Relaxed structures from a DFT study of these cases:
- tetrakis(dimethylamido)hafnium adsorbed on a full inhibitor layer of HCOOH (bound by HCOOH + NH2* → CHO2* + NH3; 4.3 per nm²) on amorphous Si3N4 with 4.3 NH2 and 4.3 NH per nm²
- the reaction N-H* + Hf(NMe2)4 → N-Hf(NMe2)3* + HNMe2 (Hf(NMe2)4 = tetrakis(dimethylamido)hafnium) at a full inhibitor layer of HCOOH (bound by HCOOH + NH2* → CHO2* + NH3; 4.3 per nm²) on amorphous Si3N4 with 4.3 NH2 and 4.3 NH per nm²
- the reaction [CHO2]* + Hf(NMe2)4 → NMe2* + [CHO2]Hf(NMe2)3 (Hf(NMe2)4 = tetrakis(dimethylamido)hafnium) at a full inhibitor layer of HCOOH (bound by HCOOH + NH2* → CHO2* + NH3; 4.3 per nm²) on amorphous Si3N4 with 4.3 NH2 and 4.3 NH per nm²
- tetrakis(dimethylamido)hafnium adsorbed on a full inhibitor layer of HCOOH (bound by HCOOH + NH2* → CHO2* + NH3; 4.3 per nm²), less one molecule per cell, on amorphous Si3N4 with 4.3 NH2 and 4.3 NH per nm²
- the reaction N-H* + Hf(NMe2)4 → N-Hf(NMe2)3* + HNMe2 (Hf(NMe2)4 = tetrakis(dimethylamido)hafnium) at a full inhibitor layer of HCOOH (bound by HCOOH + NH2* → CHO2* + NH3; 4.3 per nm²), less one molecule per cell, on amorphous Si3N4 with 4.3 NH2 and 4.3 NH per nm²
- the reaction [CHO2]* + Hf(NMe2)4 → NMe2* + [CHO2]Hf(NMe2)3 (Hf(NMe2)4 = tetrakis(dimethylamido)hafnium) at a full inhibitor layer of HCOOH (bound by HCOOH + NH2* → CHO2* + NH3; 4.3 per nm²), less one molecule per cell, on amorphous Si3N4 with 4.3 NH2 and 4.3 NH per nm²

They can include metastable forms and reference structures, such as a clean host or a free molecule. Learned potentials proposed many of the starting structures, and made any amorphous part.

A slab (C11H40HfN44O10Si31), relaxed in r2SCAN+rVV10 with the first 39 atoms held:
137
Lattice="10.7284 0 0 0.5929 10.8538 0 0 0 27.5" pbc="T T F"
H 2.188 4.547 6
H 5.754 2.33 6.18
H 10.494 4.261 6.169
H 3.997 7.335 6.398
H 6.981 8.052 6.417
H 3.483 2.948 6.589
H 6.258 10.457 6.727
H 5.228 4.859 6.786
Si 1.007 4.577 6.898
H 1.956 8.568 7.009
H 10.335 1.802 7.178
N 3.734 6.919 7.282
Si 5.192 1.868 7.478
N 3.711 2.662 7.536
N 8.811 6.255 7.483
H 2.967 10.382 7.474
N 5.474 0.144 7.553
H 8.732 0.884 7.605
H 11.187 8.916 7.608
N 0.959 6.191 7.706
Si 7.428 7.49 7.714
N 8.138 0.096 7.828
Si 4.791 5.75 7.882
Si 2.231 7.385 7.867
N 10.335 8.554 8.019
N 1.193 3.546 8.275
Si 10.277 6.88 8.401
N 3.258 10.443 8.433
Si 10.619 2.415 8.501
N 6.178 6.616 8.522
Si 6.697 0.455 8.707
N 6.376 2.136 8.839
Si 2.889 3.427 8.774
Si 9.291 9.658 8.783
Si 8.696 4.95 8.914
N 7.897 8.588 8.904
N 9.094 3.269 8.985
N 3.942 4.813 9.137
N 2.371 7.853 9.543
Si 2.261 0.794 9.614
N 0.539 1.145 9.572
Si 3.48 9.262 9.64
Si 7.494 3.034 9.826
N 9.802 5.952 9.79
N 7.27 4.74 9.884
N 3.088 2.257 9.98
N 4.978 8.642 10.04
Si 6.641 8.914 10.042
Si 6.422 6.2 10.216
N 7.104 10.528 10.347
N 9.639 10.522 10.319
Si 3.93 5.098 10.826
N 3.415 10.565 10.81
Si 10.527 0.248 10.897
Si 1.948 7.077 11.107
N 7.069 7.577 11.072
N 5.012 6.295 11.248
N 2.296 5.344 11.267
N 7.781 2.462 11.447
Si 10.023 5.755 11.458
Si 8.424 10.332 11.523
Si 3.672 2.449 11.591
N 4.661 3.794 11.612
Si 4.674 7.945 11.646
N 0.964 9.668 11.601
N 11.091 7.063 11.749
N 10.51 4.114 11.854
N 4.742 1.256 12.182
N 3.015 7.991 12.152
N 10.476 1.349 12.285
Si 9.428 2.75 12.265
Si 1.454 4.235 12.325
Si 4.365 10.699 12.266
N 8.949 8.864 12.392
Si 6.439 1.745 12.489
N 2.224 2.694 12.529
N 8.69 5.999 12.511
Si 7.925 7.502 12.517
Si 10.637 8.578 12.466
H 4.893 4.095 12.556
N 5.263 9.27 12.628
N 7.384 0.399 12.905
Si 2.103 9.345 12.88
Si 1.286 1.394 13.186
H 8.683 5.401 13.329
N 2.918 10.831 13.318
H 5.487 9.134 13.609
O 6.248 2.849 13.749
H 7.81 10.697 13.735
O 8.991 3.146 13.817
O 1.419 4.952 13.856
O 7.059 7.616 13.937
N 0.855 8.747 13.911
O 3.643 4.974 14.21
H 6.565 5.646 14.327
C 2.517 5.241 14.557
O 0.84 1.881 14.714
C 6.426 6.68 14.683
H 9.188 1.372 14.847
H 10.101 5.731 14.841
C 8.817 2.401 14.933
C 5.653 2.476 14.9
O 5.329 1.346 15.155
H 2.737 1.797 15.527
H 2.269 5.752 15.498
H 5.505 3.338 15.561
O 5.773 6.983 15.635
C 1.734 2.231 15.675
H 8.52 9.362 15.769
O 8.295 2.859 15.907
H 8.693 5.671 15.94
C 9.79 5.747 15.885
H 2.83 10.301 15.916
Hf 0.564 8.591 15.973
H 7.779 0.229 16.186
H 4.213 9.244 16.214
H 10.189 4.839 16.356
N 10.275 6.943 16.531
C 8.795 10.122 16.513
O 1.434 2.935 16.59
C 3.264 9.599 16.638
N 10.238 10.183 16.686
N 2.347 8.503 16.899
H 9.73 1.326 17.398
H 3.818 7.089 17.441
H 8.278 9.855 17.448
H 3.496 10.164 17.552
C 10.033 0.311 17.681
H 0.388 0.31 17.818
C 2.894 7.535 17.83
C 9.875 6.991 17.932
H 2.173 6.735 18.011
H 8.782 6.98 18.041
H 10.247 7.902 18.418
H 10.278 6.133 18.487
H 9.573 0.095 18.658
H 3.133 8.003 18.795

A slab (C13H47HfN45O10Si31), relaxed in r2SCAN+rVV10 with the first 39 atoms held:
147
Lattice="10.7284 0 0 0.5929 10.8538 0 0 0 27.5" pbc="T T F"
H 2.188 4.547 6
H 5.754 2.33 6.18
H 10.494 4.261 6.169
H 3.997 7.335 6.398
H 6.981 8.052 6.417
H 3.483 2.948 6.589
H 6.258 10.457 6.727
H 5.228 4.859 6.786
Si 1.007 4.577 6.898
H 1.956 8.568 7.009
H 10.335 1.802 7.178
N 3.734 6.919 7.282
Si 5.192 1.868 7.478
N 3.711 2.662 7.536
N 8.811 6.255 7.483
H 2.967 10.382 7.474
N 5.474 0.144 7.553
H 8.732 0.884 7.605
H 11.187 8.916 7.608
N 0.959 6.191 7.706
Si 7.428 7.49 7.714
N 8.138 0.096 7.828
Si 4.791 5.75 7.882
Si 2.231 7.385 7.867
N 10.335 8.554 8.019
N 1.193 3.546 8.275
Si 10.277 6.88 8.401
N 3.258 10.443 8.433
Si 10.619 2.415 8.501
N 6.178 6.616 8.522
Si 6.697 0.455 8.707
N 6.376 2.136 8.839
Si 2.889 3.427 8.774
Si 9.291 9.658 8.783
Si 8.696 4.95 8.914
N 7.897 8.588 8.904
N 9.094 3.269 8.985
N 3.942 4.813 9.137
N 2.371 7.853 9.543
Si 2.267 0.796 9.619
N 0.543 1.137 9.559
Si 3.488 9.26 9.637
Si 7.492 3.035 9.832
N 9.795 5.97 9.781
N 7.267 4.741 9.878
N 3.074 2.271 10.011
N 4.981 8.633 10.032
Si 6.64 8.915 10.038
Si 6.416 6.197 10.212
N 7.096 10.53 10.332
N 9.633 10.529 10.314
Si 3.924 5.093 10.828
N 3.427 10.562 10.813
Si 10.521 0.254 10.884
Si 1.967 7.081 11.108
N 7.047 7.576 11.082
N 5.005 6.287 11.235
N 2.299 5.349 11.286
Si 10.045 5.764 11.431
N 7.798 2.502 11.465
Si 8.405 10.341 11.516
Si 3.664 2.446 11.636
Si 4.709 7.938 11.65
N 0.963 9.682 11.61
N 4.633 3.802 11.65
N 11.112 7.069 11.749
N 10.53 4.111 11.754
N 3.036 8 12.147
N 4.748 1.268 12.23
Si 9.451 2.777 12.193
N 10.486 1.366 12.251
Si 1.431 4.241 12.319
Si 4.397 10.705 12.261
Si 10.626 8.583 12.439
N 8.95 8.861 12.352
N 8.727 5.996 12.487
Si 7.946 7.492 12.5
Si 6.476 1.797 12.583
N 2.209 2.711 12.596
H 4.858 4.129 12.586
N 5.279 9.274 12.62
Si 2.137 9.36 12.843
N 7.361 0.378 12.885
Si 1.282 1.377 13.182
H 6.896 4.613 13.157
N 2.938 10.836 13.313
H 8.874 5.548 13.386
H 5.668 9.169 13.55
O 9.161 3.229 13.778
H 7.839 10.702 13.758
O 1.221 4.93 13.857
O 6.979 7.467 13.877
N 0.851 8.837 13.878
N 6.357 2.766 13.991
C 6.495 4.208 14.084
H 5.534 4.687 14.298
O 3.396 5.29 14.299
H 8.727 1.404 14.631
C 2.233 5.34 14.614
O 0.732 1.687 14.745
H 0.882 8.2 14.661
C 8.84 2.475 14.81
H 7.175 4.474 14.904
H 5.539 1.13 15.054
C 5.575 2.219 15.101
H 4.549 2.614 15.096
C 7.562 7.326 15.083
O 8.745 7.171 15.242
O 7.388 9.877 15.366
H 1.874 5.735 15.575
H 1.575 0.119 15.753
C 0.794 0.886 15.803
O 8.764 2.979 15.916
H 6.814 7.315 15.883
H 6.057 2.486 16.047
C 8.009 10.159 16.399
H 0.42 3.72 16.508
O 7.979 0.42 16.635
O 0.055 1.005 16.752
H 8.091 9.394 17.194
C 0.418 4.108 17.528
H 10.893 5.181 17.468
H 6.057 4.404 17.607
Hf 8.883 1.875 17.942
H 1.446 4.042 17.924
H 7.782 4.686 17.921
H 5.058 2.278 18.285
N 10.207 3.389 18.346
C 6.887 4.19 18.304
N 7.111 2.766 18.439
C 5.931 2.097 18.934
H 6.081 1.016 18.983
H 6.622 4.654 19.266
H 8.076 10.315 19.341
N 9.281 0.551 19.451
C 10.146 3.924 19.692
H 9.847 4.985 19.693
H 9.505 9.333 19.691
H 0.466 1.329 19.834
H 5.655 2.437 19.943
C 9.03 10.31 19.873
H 0.946 10.42 19.972
C 10.547 0.512 20.156
H 0.388 3.856 20.208
H 9.415 3.376 20.296
H 8.803 10.361 20.949
H 10.407 0.595 21.245

A slab (C6H28N42O8Si31), relaxed in r2SCAN+rVV10 with the first 39 atoms held:
115
Lattice="10.7284 0 0 0.5929 10.8538 0 0 0 27.5" pbc="T T F"
H 2.188 4.547 6
H 5.754 2.33 6.18
H 10.494 4.261 6.169
H 3.997 7.335 6.398
H 6.981 8.052 6.417
H 3.483 2.948 6.589
H 6.258 10.457 6.727
H 5.228 4.859 6.786
Si 1.007 4.577 6.898
H 1.956 8.568 7.009
H 10.335 1.802 7.178
N 3.734 6.919 7.282
Si 5.192 1.868 7.478
N 3.711 2.662 7.536
N 8.811 6.255 7.483
H 2.967 10.382 7.474
N 5.474 0.144 7.553
H 8.732 0.884 7.605
H 11.187 8.916 7.608
N 0.959 6.191 7.706
Si 7.428 7.49 7.714
N 8.138 0.096 7.828
Si 4.791 5.75 7.882
Si 2.231 7.385 7.867
N 10.335 8.554 8.019
N 1.193 3.546 8.275
Si 10.277 6.88 8.401
N 3.258 10.443 8.433
Si 10.619 2.415 8.501
N 6.178 6.616 8.522
Si 6.697 0.455 8.707
N 6.376 2.136 8.839
Si 2.889 3.427 8.774
Si 9.291 9.658 8.783
Si 8.696 4.95 8.914
N 7.897 8.588 8.904
N 9.094 3.269 8.985
N 3.942 4.813 9.137
N 2.371 7.853 9.543
Si 2.265 0.797 9.615
N 0.543 1.143 9.567
Si 3.483 9.261 9.636
Si 7.495 3.033 9.84
N 9.795 5.966 9.784
N 7.269 4.74 9.883
N 3.089 2.262 9.993
N 4.98 8.641 10.036
Si 6.641 8.912 10.039
Si 6.416 6.194 10.213
N 7.098 10.528 10.335
N 9.639 10.536 10.312
Si 3.92 5.093 10.827
N 3.417 10.562 10.81
Si 10.525 0.261 10.897
Si 1.958 7.078 11.109
N 7.055 7.572 11.081
N 5.002 6.291 11.233
N 2.293 5.347 11.281
Si 10.037 5.757 11.44
N 7.791 2.5 11.478
Si 8.411 10.346 11.505
Si 3.673 2.444 11.615
N 4.643 3.801 11.636
Si 4.686 7.937 11.64
N 0.963 9.682 11.612
N 11.101 7.068 11.744
N 10.516 4.108 11.784
N 4.751 1.257 12.208
N 3.025 7.998 12.15
N 10.486 1.357 12.277
Si 9.445 2.769 12.259
Si 1.432 4.233 12.322
Si 4.385 10.705 12.252
Si 10.629 8.581 12.439
N 8.95 8.876 12.355
N 8.722 6.009 12.505
Si 7.949 7.506 12.497
Si 6.463 1.81 12.58
N 2.221 2.704 12.554
H 4.857 4.116 12.579
N 5.274 9.266 12.617
N 7.362 0.386 12.881
Si 2.13 9.365 12.856
Si 1.288 1.391 13.195
H 6.892 4.607 13.172
N 2.944 10.835 13.318
H 8.851 5.526 13.389
H 5.482 9.104 13.594
H 7.931 10.71 13.739
O 9.132 3.178 13.835
O 1.235 4.913 13.86
O 7.017 7.53 13.92
N 0.846 8.826 13.877
N 6.28 2.774 13.971
C 6.496 4.203 14.101
H 5.559 4.717 14.339
O 3.412 5.232 14.309
C 2.251 5.268 14.638
H 8.941 1.338 14.724
O 0.829 1.835 14.721
H 0.874 8.2 14.668
C 8.891 2.415 14.927
H 7.208 4.415 14.907
H 5.382 1.149 14.978
C 5.497 2.232 15.075
H 4.494 2.677 15.117
C 7.655 7.435 15.098
O 8.85 7.408 15.221
H 1.901 5.602 15.623
C 1.635 1.927 15.806
H 6.943 7.384 15.933
H 2.234 1.017 15.969
H 6.007 2.433 16.022
O 8.677 2.898 15.999
O 1.658 2.889 16.51

A molecule (C7H19HfN3O2), relaxed in r2SCAN+rVV10:
32
C7H19HfN3O2
O -2.033 -0.425 -1.856
C -1.967 -1.686 -1.909
O -1.124 -2.309 -1.206
H -2.647 -2.241 -2.57
Hf -0.373 -0.35 -0.362
C 1.764 -0.653 1.509
N 0.906 -1.494 0.694
C 1.193 -2.899 0.852
H 2.826 -0.776 1.25
H 1.52 0.41 1.369
H 1.652 -0.87 2.581
H 2.232 -3.13 0.575
H 0.53 -3.49 0.222
H 1.058 -3.221 1.895
C 2.244 0.749 -1.673
N 0.813 0.858 -1.484
C 0.282 2.033 -2.148
H 2.631 -0.148 -1.187
H 2.777 1.62 -1.261
H 2.5 0.69 -2.741
H -0.803 2.092 -2.035
H 0.714 2.961 -1.746
H 0.493 2.009 -3.226
C -2.325 1.754 0.667
N -1.455 0.652 1.034
C -1.427 0.464 2.47
H -2.386 1.861 -0.419
H -3.348 1.589 1.032
H -1.975 2.709 1.084
H -0.791 -0.381 2.736
H -1.048 1.357 2.991
H -2.433 0.264 2.864

A slab (C12H48HfN46O8Si31), relaxed in r2SCAN+rVV10 with the first 39 atoms held:
146
Lattice="10.7284 0 0 0.5929 10.8538 0 0 0 27.5" pbc="T T F"
H 2.188 4.547 6
H 5.754 2.33 6.18
H 10.494 4.261 6.169
H 3.997 7.335 6.398
H 6.981 8.052 6.417
H 3.483 2.948 6.589
H 6.258 10.457 6.727
H 5.228 4.859 6.786
Si 1.007 4.577 6.898
H 1.956 8.568 7.009
H 10.335 1.802 7.178
N 3.734 6.919 7.282
Si 5.192 1.868 7.478
N 3.711 2.662 7.536
N 8.811 6.255 7.483
H 2.967 10.382 7.474
N 5.474 0.144 7.553
H 8.732 0.884 7.605
H 11.187 8.916 7.608
N 0.959 6.191 7.706
Si 7.428 7.49 7.714
N 8.138 0.096 7.828
Si 4.791 5.75 7.882
Si 2.231 7.385 7.867
N 10.335 8.554 8.019
N 1.193 3.546 8.275
Si 10.277 6.88 8.401
N 3.258 10.443 8.433
Si 10.619 2.415 8.501
N 6.178 6.616 8.522
Si 6.697 0.455 8.707
N 6.376 2.136 8.839
Si 2.889 3.427 8.774
Si 9.291 9.658 8.783
Si 8.696 4.95 8.914
N 7.897 8.588 8.904
N 9.094 3.269 8.985
N 3.942 4.813 9.137
N 2.371 7.853 9.543
Si 2.264 0.796 9.615
N 0.54 1.141 9.568
Si 3.482 9.262 9.636
Si 7.493 3.032 9.838
N 9.802 5.954 9.79
N 7.27 4.74 9.884
N 3.089 2.257 9.988
N 4.977 8.637 10.027
Si 6.637 8.915 10.035
Si 6.417 6.196 10.212
N 7.098 10.529 10.339
N 9.64 10.523 10.317
Si 3.926 5.094 10.829
N 3.42 10.563 10.812
Si 10.524 0.258 10.897
Si 1.956 7.074 11.103
N 7.053 7.579 11.074
N 5.007 6.293 11.24
N 2.291 5.344 11.27
N 7.804 2.482 11.465
Si 10.027 5.752 11.457
Si 8.412 10.34 11.509
Si 3.681 2.449 11.606
N 4.66 3.792 11.59
Si 4.686 7.941 11.636
N 0.956 9.677 11.614
N 11.098 7.059 11.744
N 10.513 4.114 11.849
N 3.023 7.997 12.145
N 4.748 1.264 12.233
Si 9.44 2.745 12.237
N 10.493 1.354 12.278
Si 1.453 4.236 12.329
Si 4.379 10.71 12.264
Si 10.625 8.571 12.431
N 8.941 8.862 12.371
N 2.222 2.702 12.536
H 5.011 4.047 12.511
N 8.717 6.018 12.522
Si 7.927 7.498 12.503
Si 6.453 1.793 12.585
N 5.268 9.274 12.607
N 7.386 0.394 12.886
Si 2.128 9.361 12.851
Si 1.307 1.398 13.2
H 8.627 5.431 13.345
N 2.932 10.832 13.317
H 5.582 9.14 13.558
H 7.916 10.714 13.743
O 9.031 3.112 13.827
N 6.183 2.833 13.889
O 1.39 4.906 13.89
O 6.997 7.591 13.914
N 0.848 8.798 13.871
O 3.608 5.255 14.143
H 6.804 3.533 14.263
H 5.335 2.747 14.432
C 2.482 5.26 14.571
H 0.923 8.145 14.636
H 9.054 1.253 14.717
O 0.762 1.787 14.729
C 8.931 2.325 14.887
O 7.276 5.579 14.914
C 6.758 6.659 14.852
H 9.043 9.652 15.201
H 2.219 5.569 15.594
H 6.015 7.022 15.575
O 2.71 2.372 15.709
C 1.527 2.183 15.772
O 8.706 2.797 15.979
H 0.659 10.117 16.1
H 7.669 10.359 16.099
C 8.658 9.897 16.208
H 0.897 2.31 16.668
H 5.339 3.502 16.715
H 8.512 8.928 16.721
N 9.545 10.77 16.932
H 6.95 4.161 17.032
C 10.872 10.204 17.067
H 9.516 4.544 17.399
C 6.135 3.586 17.473
H 10.845 9.198 17.521
H 0.54 4.422 17.619
H 0.763 10.829 17.72
H 4.682 1.389 17.762
N 6.589 2.288 17.922
Hf 8.526 1.605 18.032
C 10.291 4.235 18.103
H 5.712 4.173 18.304
C 5.487 1.539 18.498
N 10.136 2.849 18.487
H 5.822 0.56 18.847
H 1.447 2.581 19.015
H 10.248 4.905 18.975
H 9.119 9.462 19.218
H 5.039 2.064 19.357
C 0.435 2.481 19.443
N 8.416 0.605 19.815
H 0.305 1.448 19.772
C 8.983 10.053 20.125
H 0.408 3.122 20.338
H 8.027 9.752 20.585
H 8.233 2.476 20.758
H 9.774 9.771 20.839
C 8.214 1.409 21.002
H 7.245 1.196 21.482
H 8.996 1.231 21.757

A slab (C12H48HfN46O8Si31), relaxed in r2SCAN+rVV10 with the first 39 atoms held:
146
Lattice="10.7284 0 0 0.5929 10.8538 0 0 0 27.5" pbc="T T F"
H 2.188 4.547 6
H 5.754 2.33 6.18
H 10.494 4.261 6.169
H 3.997 7.335 6.398
H 6.981 8.052 6.417
H 3.483 2.948 6.589
H 6.258 10.457 6.727
H 5.228 4.859 6.786
Si 1.007 4.577 6.898
H 1.956 8.568 7.009
H 10.335 1.802 7.178
N 3.734 6.919 7.282
Si 5.192 1.868 7.478
N 3.711 2.662 7.536
N 8.811 6.255 7.483
H 2.967 10.382 7.474
N 5.474 0.144 7.553
H 8.732 0.884 7.605
H 11.187 8.916 7.608
N 0.959 6.191 7.706
Si 7.428 7.49 7.714
N 8.138 0.096 7.828
Si 4.791 5.75 7.882
Si 2.231 7.385 7.867
N 10.335 8.554 8.019
N 1.193 3.546 8.275
Si 10.277 6.88 8.401
N 3.258 10.443 8.433
Si 10.619 2.415 8.501
N 6.178 6.616 8.522
Si 6.697 0.455 8.707
N 6.376 2.136 8.839
Si 2.889 3.427 8.774
Si 9.291 9.658 8.783
Si 8.696 4.95 8.914
N 7.897 8.588 8.904
N 9.094 3.269 8.985
N 3.942 4.813 9.137
N 2.371 7.853 9.543
Si 2.264 0.796 9.616
N 0.54 1.141 9.567
Si 3.482 9.262 9.636
Si 7.493 3.033 9.839
N 9.802 5.955 9.789
N 7.271 4.742 9.884
N 3.087 2.259 9.991
N 4.977 8.637 10.026
Si 6.636 8.916 10.034
Si 6.417 6.197 10.212
N 7.098 10.529 10.337
N 9.64 10.525 10.315
Si 3.926 5.093 10.829
N 3.42 10.563 10.81
Si 10.523 0.259 10.896
Si 1.958 7.073 11.104
N 7.05 7.581 11.074
N 5.008 6.291 11.24
N 2.292 5.343 11.274
N 7.801 2.488 11.467
Si 10.03 5.755 11.455
Si 8.413 10.341 11.507
Si 3.676 2.447 11.611
N 4.655 3.791 11.597
Si 4.689 7.94 11.635
N 0.956 9.681 11.616
N 11.101 7.062 11.743
N 10.513 4.116 11.843
N 3.025 7.996 12.145
N 4.745 1.262 12.232
Si 9.439 2.751 12.237
N 10.486 1.358 12.275
Si 1.45 4.234 12.332
Si 4.378 10.707 12.263
Si 10.628 8.573 12.433
N 8.944 8.864 12.369
N 2.216 2.698 12.543
H 4.994 4.053 12.521
N 8.724 6.026 12.522
Si 7.928 7.503 12.501
Si 6.449 1.793 12.583
N 5.271 9.273 12.607
N 7.388 0.397 12.882
Si 2.129 9.36 12.851
Si 1.298 1.39 13.2
H 8.599 5.413 13.319
N 2.934 10.829 13.315
H 5.573 9.143 13.564
H 7.897 10.712 13.734
O 9.046 3.144 13.828
N 6.186 2.818 13.899
O 1.38 4.898 13.894
O 7.012 7.604 13.92
N 0.854 8.796 13.873
H 6.765 3.573 14.229
O 3.601 5.211 14.174
H 5.335 2.732 14.438
C 2.472 5.221 14.593
H 0.931 8.138 14.634
H 8.902 1.291 14.706
O 0.736 1.724 14.735
O 7.169 5.533 14.814
C 6.741 6.654 14.828
C 8.872 2.366 14.886
H 9.292 9.716 15.142
H 6.844 10.278 15.36
H 2.205 5.509 15.62
H 6.073 7.042 15.609
O 2.693 2.245 15.735
C 1.519 2.006 15.805
O 8.679 2.852 15.98
C 9.358 9.901 16.227
H 10.383 10.232 16.425
C 7.046 10.448 16.436
N 7.808 0.024 16.681
H 0.907 1.985 16.72
H 9.222 8.919 16.718
H 5.731 0.34 16.779
H 6.813 9.494 16.943
H 5.72 4.506 17.042
H 7.462 4.606 17.289
H 9.904 4.215 17.555
C 6.529 4.299 17.762
Hf 8.157 1.626 17.952
H 0.836 3.75 17.958
H 4.462 2.642 18.07
N 6.561 2.901 18.133
C 10.511 3.68 18.287
N 10.078 2.303 18.426
H 6.356 4.943 18.639
C 5.31 2.517 18.76
H 8.186 9.431 18.896
H 1.256 1.595 19.028
H 5.341 1.473 19.078
H 10.457 4.226 19.242
C 0.208 1.611 19.371
H 10.609 0.579 19.507
N 7.837 0.515 19.639
H 5.101 3.132 19.649
C 8.189 9.964 19.848
H 7.22 9.782 20.343
H 0.209 2.095 20.36
H 8.958 9.506 20.491
H 8.045 2.299 20.739
C 7.854 1.233 20.899
H 6.892 1.148 21.429
H 8.634 0.854 21.577

A slab (C12H48HfN46O8Si31), relaxed in r2SCAN+rVV10 with the first 39 atoms held:
146
Lattice="10.7284 0 0 0.5929 10.8538 0 0 0 27.5" pbc="T T F"
H 2.188 4.547 6
H 5.754 2.33 6.18
H 10.494 4.261 6.169
H 3.997 7.335 6.398
H 6.981 8.052 6.417
H 3.483 2.948 6.589
H 6.258 10.457 6.727
H 5.228 4.859 6.786
Si 1.007 4.577 6.898
H 1.956 8.568 7.009
H 10.335 1.802 7.178
N 3.734 6.919 7.282
Si 5.192 1.868 7.478
N 3.711 2.662 7.536
N 8.811 6.255 7.483
H 2.967 10.382 7.474
N 5.474 0.144 7.553
H 8.732 0.884 7.605
H 11.187 8.916 7.608
N 0.959 6.191 7.706
Si 7.428 7.49 7.714
N 8.138 0.096 7.828
Si 4.791 5.75 7.882
Si 2.231 7.385 7.867
N 10.335 8.554 8.019
N 1.193 3.546 8.275
Si 10.277 6.88 8.401
N 3.258 10.443 8.433
Si 10.619 2.415 8.501
N 6.178 6.616 8.522
Si 6.697 0.455 8.707
N 6.376 2.136 8.839
Si 2.889 3.427 8.774
Si 9.291 9.658 8.783
Si 8.696 4.95 8.914
N 7.897 8.588 8.904
N 9.094 3.269 8.985
N 3.942 4.813 9.137
N 2.371 7.853 9.543
Si 2.265 0.796 9.615
N 0.54 1.141 9.569
Si 3.482 9.262 9.636
Si 7.493 3.033 9.838
N 9.802 5.954 9.791
N 7.271 4.741 9.885
N 3.091 2.256 9.986
N 4.977 8.638 10.028
Si 6.637 8.916 10.035
Si 6.417 6.195 10.213
N 7.098 10.529 10.339
N 9.639 10.524 10.318
Si 3.926 5.095 10.828
N 3.419 10.564 10.811
Si 10.525 0.257 10.897
Si 1.955 7.074 11.104
N 7.053 7.579 11.074
N 5.007 6.293 11.239
N 2.291 5.344 11.269
N 7.805 2.481 11.465
Si 10.026 5.752 11.458
Si 8.411 10.343 11.51
Si 3.683 2.449 11.604
N 4.662 3.792 11.588
Si 4.686 7.94 11.636
N 0.955 9.676 11.614
N 11.098 7.059 11.746
N 10.511 4.114 11.855
N 3.023 7.996 12.147
N 4.747 1.264 12.232
Si 9.44 2.743 12.238
N 10.494 1.353 12.279
Si 1.453 4.236 12.329
Si 4.379 10.709 12.264
Si 10.624 8.572 12.433
N 8.94 8.864 12.374
N 2.223 2.702 12.53
H 5.011 4.05 12.509
N 8.716 6.019 12.524
Si 7.925 7.5 12.505
Si 6.452 1.794 12.586
N 5.27 9.273 12.608
N 7.387 0.397 12.889
Si 2.127 9.361 12.851
Si 1.31 1.398 13.198
H 8.627 5.432 13.347
N 2.933 10.83 13.317
H 5.558 9.135 13.567
H 7.903 10.708 13.739
O 9.025 3.099 13.831
N 6.18 2.837 13.887
O 1.397 4.909 13.891
O 6.999 7.59 13.919
N 0.847 8.801 13.872
O 3.618 5.25 14.136
H 6.804 3.534 14.259
H 5.325 2.765 14.422
C 2.493 5.266 14.566
H 0.918 8.154 14.643
H 9.082 1.24 14.716
O 0.778 1.8 14.728
C 8.941 2.309 14.89
O 7.286 5.581 14.925
C 6.77 6.663 14.864
H 9.145 9.754 15.256
H 2.234 5.586 15.586
H 6.039 7.03 15.598
O 2.764 2.336 15.661
C 1.577 2.187 15.752
O 8.706 2.777 15.983
H 0.774 10.171 16.133
H 7.789 10.433 16.205
C 8.778 9.966 16.278
H 0.966 2.346 16.658
H 5.271 3.197 16.844
H 6.858 3.99 16.841
H 8.642 8.981 16.763
N 9.679 10.814 17.015
C 11.006 10.243 17.112
H 0.566 4.54 17.318
H 9.526 4.62 17.266
C 6.14 3.464 17.468
H 10.985 9.228 17.547
H 0.319 0 17.766
C 10.371 4.365 17.906
Hf 8.695 1.678 18.084
N 6.728 2.291 18.083
H 5.77 4.171 18.229
H 4.871 1.299 18.299
N 10.287 3 18.379
H 10.4 5.084 18.74
H 1.64 2.831 18.781
C 5.734 1.62 18.904
C 0.661 2.718 19.28
H 6.16 0.741 19.391
H 9.38 9.585 19.371
H 0.594 1.7 19.667
H 5.341 2.286 19.689
N 8.765 0.751 19.907
H 0.67 3.405 20.141
C 9.336 10.209 20.265
H 8.705 2.654 20.802
H 8.42 9.944 20.82
H 10.185 9.938 20.915
C 8.684 1.595 21.081
H 7.757 1.419 21.65
H 9.526 1.42 21.77
